Relaxed surfaces of BiGaTeO6 (P312)

Miller indices refer to the conventional cell with roughly a = 5.2 Å, c = 5.0 Å. A slab's termination, or an adsorbate's site, needn't be the most stable one. Unless it was free, the lattice is the bulk crystal's, which may come from another functional.

A (0001) slab (6 Bi, 6 Ga, 36 O and 6 Te atoms), relaxed in PBEsol:
54
Lattice="5.1753 0 0 0 8.9638 0 0 0 29.4372" pbc="T T F"
Bi 0.018 8.912 7.628
O 1.879 0.002 8.614
O 4.187 1.542 8.603
O 1.595 2.661 8.563
O 4.532 4.532 8.646
O 1.522 6.321 8.587
O 4.205 7.379 8.66
Ga 0.026 3.044 9.637
Te 2.531 1.534 9.741
Te 0.032 5.934 9.691
Ga 2.535 7.421 9.786
O 3.542 2.816 10.737
O 3.212 0.038 10.755
O 0.941 1.64 10.826
O 0.737 4.509 10.824
O 3.586 6.133 10.785
O 0.887 7.287 10.861
Bi 2.59 4.497 12.204
Bi 5.172 8.953 12.241
O 1.906 0.021 13.609
O 4.168 1.665 13.619
O 1.637 2.813 13.631
O 1.628 6.111 13.649
O 4.256 7.284 13.641
O 4.518 4.518 13.659
Te 2.571 1.495 14.703
Ga 5.161 2.988 14.716
Te 0.016 5.977 14.734
Ga 2.601 7.47 14.721
O 3.245 0.037 15.778
O 0.96 1.63 15.788
O 3.507 2.803 15.796
O 0.682 4.503 15.829
O 3.595 6.147 15.818
O 0.951 7.294 15.806
Bi 5.172 0.015 17.233
Bi 2.591 4.471 17.196
O 1.851 0.027 18.613
O 1.7 2.805 18.576
O 1.647 6.122 18.612
O 4.177 1.651 18.652
O 4.55 4.52 18.682
O 4.221 7.298 18.7
Te 2.556 1.452 19.747
Ga 0.053 2.939 19.651
Te 0.057 6.016 19.696
Ga 2.562 7.526 19.801
O 3.231 0.05 20.791
O 3.558 2.897 20.777
O 0.708 4.484 20.824
O 3.576 6.023 20.834
O 1.065 1.839 20.85
O 0.992 7.143 20.874
Bi 2.57 4.43 21.809

A (0001) slab (3 Bi, 3 Ga, 18 O and 3 Te atoms), relaxed in PBEsol with the first 9 atoms held:
27
Lattice="5.1753 0 0 -2.5876 4.4819 0 0 0 28.0241" pbc="T T F"
Bi 0 0 12.222
O 1.916 0.028 13.635
O 4.193 1.646 13.635
O 1.654 2.808 13.635
Te 2.588 1.494 14.719
Ga 0 2.988 14.719
O 3.259 0.028 15.802
O 0.982 1.646 15.802
O 3.522 2.808 15.802
Bi 0 0 7.366
O -0.8 1.619 8.384
O 1.585 2.98 8.384
O -0.785 4.365 8.384
Ga 0 2.988 9.611
Te 2.588 1.494 9.704
O 0.921 1.656 10.713
O -1.614 2.856 10.713
O 0.693 4.452 10.713
Bi 0 0 17.347
O 1.905 0.025 18.428
O 4.201 1.637 18.428
O 1.657 2.819 18.428
Te 2.588 1.494 19.645
Ga 0 2.988 19.703
O 3.291 0.024 20.559
O 0.963 1.619 20.559
O 3.508 2.838 20.559

A (10-10) slab (3 Bi, 3 Ga, 18 O and 3 Te atoms), relaxed in PBEsol with the first 9 atoms held:
27
Lattice="4.9924 0 0 0 5.1753 0 0 0 26.4118" pbc="T T F"
Ga 2.496 0 11.712
O 3.579 1.654 11.892
O 1.413 3.522 11.892
O 1.413 0.982 13.054
O 3.579 4.193 13.054
Te 2.496 2.588 13.206
Bi 0 0 14.7
O 3.579 1.916 14.672
O 1.413 3.259 14.672
O 1.559 1.041 7.326
O 3.433 4.135 7.326
Ga 2.496 2.588 7.581
O 3.704 1.543 8.624
O 1.289 3.632 8.624
Te 2.496 0 8.668
O 1.456 0.721 10.162
O 3.536 4.454 10.162
Bi 0 2.588 10.27
Ga 2.496 2.588 16.182
O 1.484 0.922 16.362
O 3.508 4.253 16.362
O 3.66 1.634 17.52
O 1.333 3.542 17.52
Te 2.496 0 17.781
Bi 0 2.588 18.945
O 1.393 0.808 19.07
O 3.6 4.368 19.07

A (11-22) slab (6 Bi, 6 Ga, 36 O and 6 Te atoms), relaxed in PBEsol:
54
Lattice="7.1908 0 0 0 8.9638 0 0 0 24.0696" pbc="T T F"
O 6.27 8.945 6.988
O 5.609 2.539 7.449
O 1.278 2.737 7.37
O 5.615 6.374 7.432
O 1.413 6.22 7.631
Te 7.168 1.493 7.743
Ga 0.055 7.417 7.733
Bi 3.524 0.004 7.769
O 1.348 0.04 7.986
O 3.943 4.565 8.911
Bi 1.558 4.658 9.007
O 3.723 1.54 9.236
Ga 5.148 3.019 9.247
Te 5.196 6.018 9.231
O 3.731 7.399 9.199
O 6.415 4.535 9.535
O 6.715 1.593 9.575
O 6.598 7.37 9.575
O 2.088 8.956 10.885
O 1.932 2.735 11.014
O 1.825 6.119 10.96
O 4.749 6.122 11.116
Te 3.321 1.456 11.207
O 4.756 2.774 11.162
Ga 3.312 7.446 11.18
Bi 6.934 8.934 11.268
O 4.569 0.004 11.465
O 0.243 4.486 12.605
Bi 5.068 4.452 12.802
Ga 1.5 2.964 12.89
Te 1.49 5.938 12.863
O 0.056 7.256 12.908
O 0.062 1.64 12.953
O 2.986 1.638 13.109
O 2.879 7.217 13.056
O 2.724 4.474 13.185
O 5.587 0.054 14.535
O 5.404 2.888 14.494
O 5.287 6.074 14.495
Te 6.806 1.536 14.839
O 1.088 6.022 14.833
Ga 6.854 7.501 14.822
O 1.08 2.917 14.871
Bi 3.254 0.177 15.063
O 0.868 0.083 15.159
O 3.464 4.522 16.084
Ga 4.757 2.935 16.337
Bi 1.287 4.486 16.301
Te 4.834 5.975 16.326
O 3.398 1.738 16.438
O 6.387 1.892 16.638
O 6.393 7.021 16.621
O 3.534 7.219 16.699
O 5.732 4.463 17.081

A (2-1-12) slab (6 Bi, 6 Ga, 36 O and 6 Te atoms), relaxed in PBEsol:
54
Lattice="7.1908 0 0 0 8.9638 0 0 0 25.9339" pbc="T T F"
O 6.835 0.014 7.394
O 1.711 7.308 8.17
O 1.811 1.668 8.318
Bi 3.17 0.14 8.548
Te 7.108 7.577 8.637
Ga 0.004 1.427 8.66
O 5.233 7.217 8.67
O 5.149 1.621 8.861
O 4.727 4.407 8.996
O 7.142 6.056 9.849
O 7.081 2.925 9.856
O 0.139 8.915 9.972
Ga 5.139 5.916 10.104
Te 5.143 3.009 10.185
Bi 1.613 4.434 10.355
O 3.207 6.158 10.61
O 3.252 2.819 10.67
O 3.079 0.004 10.837
O 5.494 4.47 11.435
O 5.283 1.731 11.703
O 5.217 7.313 11.658
Te 3.336 7.444 12.036
Ga 3.358 1.521 12.102
Bi 6.831 0.028 12.225
O 1.432 7.339 12.382
O 1.391 1.656 12.473
O 1.196 4.441 12.58
O 3.616 8.923 13.354
O 3.42 6.138 13.461
O 3.379 2.857 13.552
Bi 5.171 4.51 13.709
Ga 1.453 6.003 13.832
Te 1.476 2.962 13.898
O 6.719 6.213 14.231
O 6.785 2.831 14.275
O 6.508 8.952 14.499
O 1.733 4.485 15.097
O 1.604 1.676 15.324
O 1.559 7.301 15.264
Bi 3.198 8.916 15.579
Te 6.859 7.491 15.749
Ga 6.863 1.434 15.829
O 4.673 4.433 15.962
O 4.86 1.574 16.085
O 4.921 7.407 16.078
O 0.084 8.889 16.938
O 6.853 6.103 17.073
O 6.769 2.735 17.264
Te 4.894 3.095 17.297
Ga 4.808 5.908 17.274
Bi 1.641 4.621 17.385
O 3.001 6.15 17.616
O 3.101 2.826 17.764
O 5.167 4.496 18.54
